Relaxed structures: KNaCl2

Biaxial strain was applied to KNaCl2 in the (0001) plane. Positive strain is tensile. Indices refer to the conventional cell of the ordered crystal (P-3m1). The atoms and the rest of the lattice relaxed, so that the only stress is the imposed one.

KNaCl2 (P-3m1), relaxed in PBE (VASP):
{"group": "P-3m1", "cell": {"a": 4.163, "c": 7.323}, "sites": [["Cl", "2d", "1/3", "2/3", 0.7237], ["K", "1a", 0, 0, 0], ["Na", "1b", 0, 0, 0.5]]}

KNaCl2 (P-3m1), -0.75% biaxial strain in the (0001) plane, relaxed in PBE (VASP):
{"group": "P-3m1", "cell": {"a": 4.132, "c": 7.35}, "sites": [["Cl", "2d", "1/3", "2/3", 0.7237], ["K", "1a", 0, 0, 0], ["Na", "1b", 0, 0, 0.5]]}

KNaCl2 (P-3m1), +0.75% biaxial strain in the (0001) plane, relaxed in PBE (VASP):
{"group": "P-3m1", "cell": {"a": 4.195, "c": 7.297}, "sites": [["Cl", "2d", "1/3", "2/3", 0.7238], ["K", "1a", 0, 0, 0], ["Na", "1b", 0, 0, 0.5]]}

KNaCl2 (P-3m1), +1.5% biaxial strain in the (0001) plane, relaxed in PBE (VASP):
{"group": "P-3m1", "cell": {"a": 4.226, "c": 7.273}, "sites": [["Cl", "2d", "1/3", "2/3", 0.7239], ["K", "1a", 0, 0, 0], ["Na", "1b", 0, 0, 0.5]]}

KNaCl2 (P-3m1), +1.5% biaxial strain in the (0001) plane, other dimensions held, relaxed in PBE (VASP):
{"group": "P-3m1", "cell": {"a": 4.226, "c": 7.323}, "sites": [["Cl", "2d", "1/3", "2/3", 0.7242], ["K", "1a", 0, 0, 0], ["Na", "1b", 0, 0, 0.5]]}
